Relaxed structures from a DFT study of an O vacancy holding one H in amorphous In-Ga-Zn oxide (In:Ga:Zn = 5:1:3)

They can include metastable forms and reference structures, such as a clean host or a free molecule. Learned potentials proposed many of the starting structures, and made any amorphous part.

A periodic cell (Ga8HIn40O95Zn24, charge +1), relaxed in r2SCAN:
168
Lattice="13.0195 0 0 0 13.0195 0 0 0 13.0195" pbc="T T T"
In 1.052 0.897 0.135
O 10.829 10.514 0.059
Zn 6.909 12.457 0.144
O 0.567 8.39 0.21
O 5.375 0.744 0.391
In 12.839 6.275 0.395
O 6.986 8.057 0.39
O 9.501 2.414 0.535
O 11.099 7.314 0.536
In 8.99 7.417 0.484
In 2.742 8.609 0.517
O 12.032 0.542 0.589
In 3.82 12.229 0.583
In 7.857 3.939 0.715
In 11.574 2.795 0.772
O 5.694 4.351 0.782
Ga 6.21 9.671 0.83
O 2.538 10.656 0.787
In 5.45 6.738 0.958
In 2.151 4.037 1.119
O 0.61 2.654 1.223
In 11.848 9.172 1.37
Zn 9.094 0.719 1.512
Zn 9.34 10.847 1.462
O 4.742 8.856 1.588
O 7.336 10.935 1.631
O 2.09 0.122 1.845
O 9.606 8.995 1.993
H 0.091 5.647 2.117
O 3.277 2.539 2.185
Zn 4.797 1.262 2.268
Zn 12.077 12.735 2.371
O 12.776 10.892 2.515
Zn 1.716 11.161 2.468
O 10.132 12.368 2.538
O 11.055 3.661 2.609
O 2.89 5.286 2.589
O 8.828 6.271 2.563
O 2.21 8.34 2.557
O 7.571 0.563 2.694
O 7.916 3.862 2.742
In 4.744 4.299 2.797
O 4.704 12.419 2.82
O 5.652 6.203 2.901
Ga 1.834 1.723 3.188
Ga 9.589 4.507 3.364
O 11.991 8.421 3.392
O 5.561 2.487 3.505
In 6.571 11.714 3.477
O 0.14 0.847 3.551
In 10.005 7.696 3.612
In 3.898 8.977 3.564
Zn 7.295 5.915 3.718
Zn 0.851 7.785 3.672
In 12.481 4.543 3.871
In 7.575 2.138 4.001
O 1.158 3.369 3.996
O 2.611 10.708 4.191
O 10.739 5.756 4.282
O 5.592 10.039 4.344
Zn 9.59 12.217 4.374
In 12.373 10.274 4.51
Zn 3.51 12.37 4.46
O 2.975 1.209 4.729
In 2.319 4.96 4.716
O 0.659 6.22 4.785
O 9.148 3.34 4.87
O 4.27 4.425 4.989
O 7.788 12.298 5.117
O 4.198 7.578 5.156
Ga 12.835 0.563 5.297
O 10.454 10.674 5.266
O 0.763 9.04 5.448
O 10.93 0.557 5.511
In 4.669 2.404 5.468
O 9.149 7.888 5.496
O 7.012 5.613 5.597
O 0.174 11.83 5.767
O 6.729 2.33 5.91
O 11.775 3.876 5.922
Zn 10.421 2.375 5.977
Zn 5.062 5.989 5.972
Zn 10.797 5.707 6.205
In 5.308 9.023 6.187
Zn 0.451 7.407 6.423
In 1.881 10.547 6.446
O 0.586 1.639 6.587
In 7.836 3.933 6.645
O 3.319 12.196 6.584
O 1.571 4.53 6.827
Zn 8.004 6.935 6.837
In 10.275 8.861 6.89
Ga 7.353 12.058 6.894
Ga 0.157 3.405 7.025
In 10.924 12.012 6.994
In 2.429 0.916 7.237
O 11.651 7.159 7.204
O 6.283 10.595 7.243
O 3.593 9.582 7.344
O 3.95 2.276 7.398
O 9.267 5.346 7.355
O 6.348 7.731 7.46
O 9.338 2.523 7.611
O 11.63 10.123 7.626
O 6.394 0.299 7.821
O 4.468 5.475 7.798
O 8.97 11.898 7.819
Zn 4.535 11.333 7.891
O 1.287 7.57 8.17
Zn 7.751 1.624 8.335
O 8.884 8.409 8.4
In 2.193 5.601 8.509
O 12.069 12.755 8.532
O 12.211 3.142 8.624
O 6.899 3.472 8.626
In 10.32 4.083 8.744
Zn 7.024 9.315 8.682
O 1.491 10.67 8.661
In 4.77 3.587 8.833
In 2.853 8.826 9.222
O 1.789 0.703 9.258
In 5.405 6.8 9.264
In 12.387 7.156 9.268
In 12.461 10.838 9.349
Zn 5.709 0.331 9.649
In 12.58 1.335 9.676
O 2.814 3.949 9.739
O 7.467 6.351 9.712
O 5.152 8.871 9.7
Ga 8.676 11.837 9.703
O 0.413 5.478 9.776
O 4.396 11.852 9.771
O 10.523 6.093 9.879
O 3.285 6.831 9.887
Ga 9.027 7.287 9.871
O 7.33 10.677 10.049
O 7.933 0.535 10.051
O 4.822 1.908 10.374
O 12.201 8.928 10.416
O 10.302 11.238 10.392
In 2.284 11.806 10.367
O 9.371 3.614 10.526
In 7.385 4.463 10.531
O 5.308 4.927 10.622
In 2.684 2.045 10.673
Zn 5.503 10.445 10.772
O 10.969 1.118 11.038
O 2.454 9.726 11.105
Zn 0.302 4.191 11.169
O 0.637 2.234 11.315
Zn 10.441 9.51 11.338
O 0.145 11.591 11.265
In 3.332 5.38 11.446
In 9.002 1.658 11.51
O 9.196 8.145 11.47
Zn 10.236 5.106 11.635
Zn 0.593 9.604 11.707
O 2.67 0.193 11.983
O 7.238 2.859 11.988
In 11.17 12.33 12.059
In 5.22 2.641 12.412
O 3.281 3.338 12.397
O 11.811 4.485 12.499
O 1.433 5.266 12.528
O 8.561 5.491 12.568
O 5.535 11.003 12.668
O 3.79 6.92 12.814
O 8.762 12.838 12.782

A periodic cell (Ga8HIn40O95Zn24, charge +1), relaxed in HSE06:
168
Lattice="13.0195 0 0 0 13.0195 0 0 0 13.0195" pbc="T T T"
In 1.053 0.909 0.132
O 10.843 10.519 0.063
O 0.585 8.389 0.219
Zn 6.882 12.454 0.159
O 5.337 0.742 0.389
In 12.838 6.273 0.403
O 6.998 8.063 0.408
O 9.508 2.418 0.53
O 11.116 7.329 0.534
In 9.006 7.424 0.486
O 12.046 0.535 0.574
In 2.741 8.569 0.588
In 3.798 12.223 0.556
In 7.847 3.939 0.696
In 11.566 2.811 0.773
O 5.691 4.329 0.77
Ga 6.209 9.672 0.85
O 2.575 10.618 0.798
In 5.464 6.754 0.955
In 2.139 4.027 1.103
O 0.593 2.662 1.19
In 11.852 9.174 1.369
Zn 9.087 0.716 1.516
Zn 9.343 10.844 1.468
O 4.759 8.84 1.619
O 7.33 10.933 1.653
O 2.096 0.106 1.813
O 9.616 8.989 1.993
H 0.118 5.671 2.113
O 3.241 2.528 2.175
Zn 4.761 1.256 2.275
Zn 12.085 12.729 2.357
O 12.783 10.884 2.522
Zn 1.725 11.163 2.461
O 10.138 12.367 2.539
O 11.066 3.693 2.599
O 2.87 5.253 2.58
O 8.838 6.286 2.6
O 2.235 8.316 2.602
O 7.589 0.574 2.735
O 7.933 3.878 2.714
In 4.722 4.302 2.771
O 4.718 12.423 2.842
O 5.654 6.174 2.872
Ga 1.835 1.723 3.204
Ga 9.596 4.53 3.353
O 11.988 8.434 3.388
O 5.542 2.513 3.479
In 6.571 11.719 3.491
O 0.162 0.826 3.557
In 10.016 7.706 3.619
In 3.911 8.995 3.588
Zn 7.284 5.914 3.717
Zn 0.838 7.787 3.687
In 12.472 4.545 3.89
In 7.554 2.187 3.971
O 1.136 3.367 3.994
O 2.612 10.709 4.194
O 10.754 5.765 4.285
O 5.586 10.056 4.368
Zn 9.595 12.213 4.378
In 12.376 10.281 4.512
Zn 3.522 12.368 4.471
O 2.996 1.219 4.718
In 2.303 4.938 4.705
O 9.14 3.355 4.849
O 0.668 6.209 4.79
O 4.248 4.436 4.976
O 7.793 12.247 5.124
O 4.234 7.597 5.157
Ga 12.842 0.556 5.304
O 10.478 10.687 5.273
O 10.944 0.561 5.529
In 4.664 2.429 5.452
O 9.183 7.894 5.506
O 0.75 9.051 5.461
O 7.013 5.609 5.601
O 0.181 11.827 5.763
O 6.715 2.36 5.871
O 11.775 3.874 5.926
Zn 10.408 2.384 5.962
Zn 5.056 5.988 5.974
Zn 10.792 5.714 6.209
In 5.313 9.029 6.202
Zn 0.46 7.411 6.433
In 1.878 10.557 6.443
O 0.604 1.641 6.58
In 7.834 3.93 6.635
O 3.304 12.208 6.588
O 1.559 4.53 6.839
Zn 8.004 6.938 6.827
In 10.282 8.847 6.92
Ga 7.356 12.046 6.899
Ga 0.151 3.399 7.029
In 10.915 12.017 7.004
In 2.44 0.929 7.242
O 11.66 7.16 7.221
O 3.585 9.584 7.34
O 6.279 10.595 7.255
O 3.954 2.286 7.38
O 9.265 5.332 7.356
O 6.348 7.729 7.462
O 9.324 2.536 7.596
O 11.592 10.137 7.649
O 6.409 0.303 7.811
O 4.466 5.476 7.805
O 8.97 11.911 7.828
Zn 4.524 11.328 7.885
O 1.298 7.558 8.18
Zn 7.762 1.622 8.345
O 8.884 8.387 8.408
In 2.188 5.593 8.52
O 12.063 12.755 8.54
O 12.187 3.13 8.615
O 6.88 3.469 8.608
O 1.478 10.688 8.629
In 10.305 4.074 8.743
Zn 7.023 9.31 8.691
In 4.755 3.592 8.825
In 2.86 8.815 9.208
O 1.802 0.712 9.251
In 5.406 6.792 9.262
In 12.392 7.144 9.273
In 12.474 10.835 9.339
Zn 5.69 0.342 9.624
In 12.563 1.336 9.676
O 2.816 3.949 9.742
O 7.461 6.339 9.741
O 5.154 8.854 9.699
Ga 8.677 11.841 9.712
O 0.41 5.473 9.77
O 4.393 11.856 9.763
O 10.521 6.081 9.873
O 3.287 6.825 9.889
Ga 9.024 7.269 9.881
O 7.327 10.686 10.048
O 7.95 0.543 10.053
In 2.278 11.814 10.331
O 4.81 1.915 10.372
O 12.217 8.917 10.401
O 10.294 11.241 10.408
O 9.354 3.61 10.518
In 7.365 4.434 10.498
O 5.302 4.925 10.609
In 2.679 2.048 10.67
Zn 5.499 10.444 10.766
O 10.964 1.103 11.041
O 2.453 9.758 11.041
Zn 0.307 4.197 11.18
O 0.142 11.575 11.244
O 0.636 2.23 11.293
Zn 10.458 9.507 11.337
In 3.34 5.384 11.449
In 9.003 1.647 11.522
O 9.215 8.134 11.472
Zn 10.227 5.098 11.631
Zn 0.624 9.583 11.692
O 2.645 0.184 11.968
O 7.232 2.863 11.979
In 11.205 12.319 12.045
In 5.215 2.636 12.409
O 3.282 3.343 12.39
O 11.81 4.493 12.502
O 1.438 5.277 12.529
O 8.59 5.498 12.612
O 5.53 10.991 12.68
O 3.796 6.915 12.833
O 8.722 12.858 12.794

A periodic cell (Ga8In40O96Zn24), relaxed in r2SCAN:
168
Lattice="13.0195 0 0 0 13.0195 0 0 0 13.0195" pbc="T T T"
O 10.804 10.516 0.056
In 1.065 0.96 0.154
In 12.766 6.314 0.188
O 0.546 8.406 0.174
Zn 6.889 12.478 0.188
O 5.352 0.762 0.404
O 11.053 7.366 0.415
O 6.946 8.061 0.412
O 9.48 2.418 0.518
In 8.95 7.425 0.456
In 2.725 8.63 0.503
O 12.038 0.551 0.586
In 3.816 12.24 0.575
In 7.838 3.949 0.71
In 11.555 2.811 0.764
O 5.688 4.365 0.796
O 2.523 10.68 0.76
Ga 6.173 9.674 0.858
In 5.405 6.752 1.016
O 0.58 2.685 1.226
In 1.967 4.239 1.271
In 11.84 9.171 1.352
Zn 9.095 0.725 1.515
Zn 9.322 10.836 1.468
O 4.704 8.868 1.629
O 7.315 10.927 1.652
O 2.111 0.154 1.84
O 9.6 8.982 1.984
O 0.241 5.625 2.084
O 3.231 2.625 2.193
Zn 4.696 1.286 2.269
Zn 1.699 11.179 2.437
Zn 12.068 12.738 2.367
O 8.842 6.251 2.527
O 2.121 8.386 2.522
O 12.761 10.892 2.486
O 10.126 12.359 2.525
O 11.014 3.549 2.641
O 7.574 0.542 2.698
O 7.906 3.847 2.737
O 2.965 5.369 2.688
In 4.745 4.292 2.817
O 4.687 12.436 2.817
O 5.683 6.191 2.936
Ga 1.84 1.745 3.2
Zn 0.789 7.245 3.163
O 12.038 8.348 3.332
Ga 9.587 4.469 3.363
O 0.152 0.836 3.54
O 5.546 2.464 3.504
In 6.537 11.712 3.489
In 10.042 7.663 3.58
In 3.775 8.974 3.601
Zn 7.336 5.923 3.726
In 12.494 4.529 3.782
In 7.564 2.125 3.989
O 1.172 3.354 4.03
O 2.54 10.733 4.174
O 10.736 5.719 4.261
O 5.486 10.075 4.361
Zn 9.613 12.149 4.365
In 12.482 10.178 4.462
Zn 3.49 12.353 4.463
O 2.986 1.199 4.732
In 2.328 4.936 4.786
O 0.678 6.195 4.817
O 9.124 3.326 4.874
O 4.288 4.402 5.03
O 7.806 12.23 5.108
O 4.162 7.576 5.171
O 10.527 10.609 5.223
Ga 12.823 0.561 5.28
O 9.133 7.873 5.444
O 10.913 0.543 5.487
In 4.678 2.38 5.478
O 7.014 5.609 5.599
O 0.758 9.114 5.613
O 0.126 11.838 5.783
O 6.736 2.3 5.91
O 11.763 3.851 5.916
Zn 10.409 2.358 5.967
Zn 5.064 5.995 5.976
Zn 10.826 5.675 6.184
In 5.269 9.028 6.19
Zn 0.499 7.404 6.353
In 1.844 10.588 6.537
O 0.569 1.628 6.585
In 7.83 3.926 6.638
O 3.301 12.201 6.606
Zn 8.005 6.941 6.828
In 10.287 8.842 6.824
O 1.584 4.483 6.866
Ga 7.368 12.037 6.891
In 10.972 11.974 6.949
Ga 0.139 3.394 7.019
In 2.414 0.93 7.245
O 11.662 7.154 7.156
O 6.284 10.584 7.236
O 9.277 5.337 7.333
O 3.961 2.254 7.409
O 6.319 7.717 7.44
O 3.59 9.607 7.388
O 9.326 2.513 7.604
O 11.562 10.101 7.689
O 6.384 0.268 7.815
O 4.447 5.477 7.805
O 8.994 11.909 7.798
Zn 4.552 11.353 7.901
O 1.289 7.565 8.162
Zn 7.735 1.613 8.312
O 8.866 8.379 8.337
In 2.171 5.605 8.529
O 12.052 12.751 8.529
O 12.2 3.133 8.628
O 6.877 3.461 8.612
In 10.311 4.078 8.729
Zn 7.015 9.3 8.665
O 1.459 10.679 8.714
In 4.748 3.588 8.836
In 12.371 7.176 9.213
In 2.848 8.816 9.241
O 1.784 0.711 9.267
In 5.39 6.794 9.266
In 12.416 10.846 9.377
Zn 5.711 0.343 9.66
In 12.564 1.323 9.676
O 2.794 3.948 9.744
O 7.454 6.332 9.681
O 5.165 8.862 9.716
Ga 8.686 11.837 9.679
O 0.368 5.484 9.754
Ga 9.005 7.288 9.836
O 4.399 11.857 9.787
O 10.502 6.104 9.858
O 3.275 6.825 9.914
O 7.921 0.53 10.038
O 7.334 10.677 10.017
O 4.813 1.916 10.382
O 12.182 8.914 10.421
O 10.292 11.237 10.408
In 2.279 11.815 10.38
O 9.343 3.604 10.502
In 7.361 4.45 10.521
O 5.292 4.921 10.625
In 2.675 2.058 10.697
Zn 5.521 10.448 10.773
O 10.944 1.11 11.034
Zn 0.295 4.173 11.132
O 2.458 9.723 11.12
O 0.614 2.226 11.309
Zn 10.424 9.491 11.349
O 0.13 11.593 11.274
O 9.121 8.169 11.429
In 8.975 1.653 11.507
In 3.322 5.36 11.479
Zn 10.194 5.103 11.598
Zn 0.583 9.62 11.689
O 2.657 0.203 11.986
O 7.207 2.858 11.99
In 11.163 12.336 12.074
In 5.178 2.672 12.437
O 3.234 3.351 12.436
O 11.77 4.465 12.438
O 1.403 5.278 12.467
O 8.532 5.493 12.544
O 5.528 11.006 12.677
O 3.765 6.916 12.843
O 8.736 12.843 12.79

A periodic cell (Ga8HIn40O95Zn24, net moment 1 μB), relaxed in r2SCAN:
168
Lattice="13.0195 0 0 0 13.0195 0 0 0 13.0195" pbc="T T T"
O 5.545 0.461 0.092
O 10.836 10.482 0.105
In 1.241 1.033 0.232
O 0.498 8.418 0.213
In 12.849 6.24 0.341
In 2.681 8.883 0.375
O 9.525 2.32 0.519
O 4.196 4.958 0.455
O 12.163 0.552 0.595
In 8.945 7.287 0.609
O 6.927 7.917 0.568
In 3.859 12.303 0.631
In 11.614 2.758 0.742
In 7.886 3.715 0.766
O 11.103 7.163 0.778
In 2.305 4.017 0.88
Ga 6.225 9.572 0.934
O 2.452 10.848 0.876
In 5.146 6.816 0.984
O 5.938 2.993 1.228
O 0.623 2.769 1.366
In 11.808 9.11 1.445
Zn 9.078 0.628 1.457
Zn 9.349 10.797 1.504
O 4.691 8.883 1.717
O 7.363 10.871 1.67
O 2.32 0.494 2
Zn 5.766 1.118 2.003
O 9.605 8.951 2.035
Zn 12.107 12.713 2.351
O 11.021 3.839 2.466
O 10.131 12.358 2.529
O 2.099 8.633 2.581
Zn 1.63 10.697 2.601
O 12.715 10.859 2.588
O 4.846 12.431 2.636
O 7.598 0.614 2.709
O 2.908 3.31 2.692
O 8.796 6.284 2.669
O 7.895 3.863 2.835
In 4.84 3.993 2.787
O 5.573 5.907 2.759
Ga 1.609 2.012 3.241
H 2.522 5.911 3.322
Ga 9.578 4.493 3.429
O 0.039 0.91 3.534
In 12.525 4.923 3.488
O 11.968 8.418 3.502
In 6.571 11.634 3.517
O 5.446 2.135 3.676
Zn 7.201 5.846 3.669
In 9.983 7.694 3.695
In 3.899 9.07 3.651
Zn 0.912 7.8 3.768
Zn 3.27 12.736 3.808
In 7.54 2.134 4.144
O 2.729 10.893 4.213
O 0.742 3.463 4.272
O 10.726 5.724 4.356
O 5.684 9.982 4.395
Zn 9.57 12.294 4.367
In 12.29 10.284 4.613
O 2.742 1.305 4.807
In 2.202 4.881 4.83
O 9.164 3.313 4.919
O 0.519 6.313 4.909
O 4.225 4.344 4.976
O 4.273 7.609 5.144
O 7.747 12.395 5.124
Ga 12.781 0.637 5.284
O 10.363 10.741 5.277
O 0.828 9.145 5.446
O 10.865 0.602 5.517
In 4.583 2.34 5.567
O 6.94 5.596 5.558
O 9.108 7.951 5.559
O 0.138 11.906 5.757
Zn 4.97 5.919 5.907
O 6.685 2.39 6.024
Zn 10.379 2.381 6.095
Zn 10.77 5.793 6.274
In 5.333 9.02 6.259
In 1.945 10.693 6.391
Zn 0.382 7.555 6.472
O 11.468 3.971 6.611
O 0.414 1.683 6.669
In 7.803 3.98 6.717
Zn 7.94 6.897 6.744
O 3.273 12.278 6.77
O 1.541 4.51 6.93
Ga 7.32 12.086 6.906
In 10.164 8.919 7.012
In 10.878 12.065 6.994
In 2.303 0.966 7.22
Ga 0.092 3.442 7.208
O 11.579 7.269 7.256
O 3.582 9.607 7.325
O 6.29 10.61 7.295
O 9.166 5.435 7.402
O 3.825 2.33 7.479
O 6.428 7.762 7.508
O 11.639 10.164 7.539
O 9.254 2.517 7.692
O 6.324 0.295 7.834
O 4.438 5.488 7.785
O 8.931 11.878 7.836
Zn 4.522 11.369 7.928
O 1.245 7.593 8.191
Zn 7.631 1.66 8.35
In 2.172 5.619 8.581
O 11.984 12.761 8.565
O 6.832 3.515 8.66
In 10.384 4.076 8.692
O 8.931 8.6 8.651
O 1.454 10.648 8.679
Zn 7.033 9.363 8.765
In 4.71 3.628 8.892
O 12.356 3.176 8.951
In 5.419 6.816 9.232
In 2.798 8.859 9.194
O 1.707 0.692 9.278
In 12.337 7.178 9.282
In 12.401 10.828 9.32
O 5.139 8.884 9.638
Zn 5.68 0.271 9.693
Ga 8.651 11.839 9.725
In 12.575 1.266 9.777
O 0.425 5.575 9.838
O 7.463 6.404 9.806
O 3.294 6.888 9.834
O 4.369 11.808 9.834
O 10.513 6.089 9.911
O 7.88 0.529 10.05
O 2.807 4.011 9.962
Ga 9.037 7.296 9.959
O 7.283 10.735 10.172
O 4.781 1.895 10.325
O 12.088 8.935 10.402
O 10.262 11.235 10.424
In 2.228 11.77 10.376
O 9.388 3.618 10.485
In 7.386 4.483 10.536
O 5.303 4.995 10.606
In 2.643 1.984 10.664
Zn 5.412 10.358 10.816
Zn 0.281 4.127 11.039
O 10.948 1.096 11.102
O 2.35 9.703 11.146
O 0.06 11.559 11.225
O 0.616 2.206 11.409
Zn 10.331 9.533 11.376
In 8.984 1.66 11.454
In 3.439 5.635 11.535
Zn 10.211 5.041 11.65
O 9.233 8.055 11.627
Zn 0.447 9.601 11.68
O 7.218 2.868 11.892
O 2.621 0.023 11.99
In 11.187 12.316 12.115
In 5.19 2.454 12.367
O 11.843 4.453 12.456
O 1.475 5.301 12.478
O 3.841 7.472 12.537
O 3.115 2.528 12.664
O 8.558 5.358 12.69
O 5.534 10.78 12.697
O 8.803 12.76 12.727
Zn 6.992 12.15 12.841

A periodic cell (Ga8HIn40O95Zn24, net moment 1 μB), relaxed in HSE06:
168
Lattice="13.0195 0 0 0 13.0195 0 0 0 13.0195" pbc="T T T"
O 5.561 0.464 0.117
In 12.864 6.308 0.143
O 10.855 10.459 0.117
In 1.204 0.989 0.243
O 0.546 8.425 0.207
In 2.734 8.917 0.347
O 9.539 2.328 0.521
O 12.16 0.533 0.616
O 4.096 5.062 0.625
In 8.994 7.287 0.606
O 6.986 7.928 0.621
In 11.611 2.768 0.745
In 7.904 3.72 0.737
O 11.144 7.179 0.713
In 3.87 12.354 0.673
In 2.245 3.993 0.838
Ga 6.285 9.593 0.938
O 2.509 10.866 0.904
In 5.184 6.882 1.035
O 5.935 3.056 1.158
O 0.621 2.739 1.376
In 11.835 9.089 1.443
Zn 9.086 0.636 1.484
Zn 9.383 10.778 1.547
O 4.748 8.928 1.726
O 7.397 10.886 1.709
O 2.382 0.606 1.979
Zn 5.777 1.175 2.009
H 0.361 5.752 2.017
O 9.662 8.926 2.059
Zn 12.104 12.696 2.378
O 11.068 3.847 2.466
O 2.184 8.599 2.558
Zn 1.642 10.656 2.598
O 12.73 10.83 2.599
O 10.134 12.357 2.557
O 7.593 0.675 2.73
In 4.762 4.071 2.651
O 8.862 6.277 2.725
O 4.865 12.485 2.669
O 2.741 3.604 2.793
O 7.943 3.901 2.792
O 5.579 5.941 2.795
Ga 1.606 2.03 3.227
Ga 9.635 4.521 3.412
In 12.586 4.893 3.48
O 12.033 8.38 3.493
In 6.58 11.657 3.529
O 0.102 0.844 3.562
O 5.419 2.299 3.603
In 3.942 9.119 3.643
Zn 7.223 5.822 3.671
In 10.043 7.687 3.715
Zn 0.961 7.858 3.772
Zn 3.272 12.753 3.831
In 7.527 2.243 4.086
O 2.727 10.904 4.208
O 0.648 3.381 4.346
O 10.855 5.722 4.358
O 5.687 10.021 4.417
Zn 9.593 12.28 4.403
In 12.312 10.27 4.619
O 2.782 1.38 4.758
O 0.858 6.235 4.803
O 9.173 3.366 4.903
O 4.137 4.426 4.991
In 2.134 4.587 5.108
O 4.264 7.65 5.125
O 7.768 12.35 5.127
Ga 12.812 0.616 5.316
O 10.406 10.718 5.293
In 4.598 2.398 5.511
O 0.841 9.125 5.455
O 10.901 0.594 5.554
O 6.919 5.589 5.57
O 9.173 7.906 5.568
O 0.156 11.876 5.775
Zn 4.955 5.97 5.92
O 6.671 2.419 5.955
Zn 10.343 2.374 6.079
Zn 10.756 5.754 6.282
In 5.32 9.036 6.26
Zn 0.495 7.486 6.446
In 1.945 10.696 6.402
O 0.459 1.655 6.707
O 11.448 3.934 6.702
In 7.78 3.981 6.719
Zn 7.935 6.904 6.739
O 3.258 12.295 6.763
Ga 7.331 12.078 6.904
In 10.22 8.869 7.018
In 10.888 12.041 7.016
O 1.449 4.457 7.098
O 11.665 7.23 7.202
In 2.346 0.979 7.289
Ga 0.03 3.353 7.343
O 3.574 9.618 7.325
O 6.286 10.614 7.29
O 3.823 2.391 7.418
O 9.152 5.423 7.397
O 6.399 7.754 7.49
O 11.629 10.15 7.583
O 9.215 2.526 7.674
O 6.343 0.301 7.823
O 4.41 5.502 7.816
O 8.942 11.895 7.838
Zn 4.516 11.368 7.918
O 1.287 7.568 8.201
Zn 7.639 1.652 8.379
O 6.802 3.513 8.649
O 8.93 8.531 8.6
O 12.005 12.745 8.576
In 10.345 4.061 8.695
In 2.165 5.622 8.679
Zn 7.042 9.349 8.731
O 1.479 10.644 8.711
In 4.687 3.632 8.895
O 12.311 3.126 9.06
In 5.41 6.815 9.243
In 12.337 7.176 9.249
In 2.824 8.859 9.208
O 1.735 0.694 9.32
In 12.431 10.824 9.331
O 5.129 8.874 9.628
Zn 5.683 0.255 9.671
Ga 8.668 11.829 9.722
In 12.588 1.204 9.838
O 7.442 6.388 9.819
O 4.376 11.797 9.832
O 0.399 5.596 9.877
O 10.508 6.085 9.887
O 3.302 6.891 9.895
O 2.811 3.994 9.976
Ga 9.024 7.277 9.955
O 7.899 0.515 10.064
O 7.307 10.71 10.131
O 4.776 1.877 10.301
O 12.117 8.919 10.393
O 10.268 11.226 10.439
In 2.257 11.771 10.403
O 9.376 3.611 10.482
In 7.374 4.462 10.511
In 2.651 1.991 10.708
O 5.295 4.97 10.652
Zn 5.455 10.351 10.804
Zn 0.243 4.083 11.003
O 10.957 1.066 11.132
O 2.376 9.711 11.164
O 0.068 11.568 11.233
O 0.632 2.179 11.448
Zn 10.356 9.514 11.376
In 9.004 1.643 11.466
Zn 10.215 5.035 11.634
In 3.483 5.655 11.602
O 9.232 8.049 11.611
Zn 0.465 9.606 11.672
O 7.249 2.856 11.87
O 2.627 0.033 12.023
In 11.174 12.291 12.139
In 5.241 2.406 12.319
O 1.499 5.304 12.442
O 11.857 4.455 12.453
O 3.915 7.502 12.554
O 3.19 2.581 12.662
O 8.598 5.368 12.715
O 5.603 10.775 12.687
O 8.826 12.771 12.75
Zn 7.019 12.157 12.869
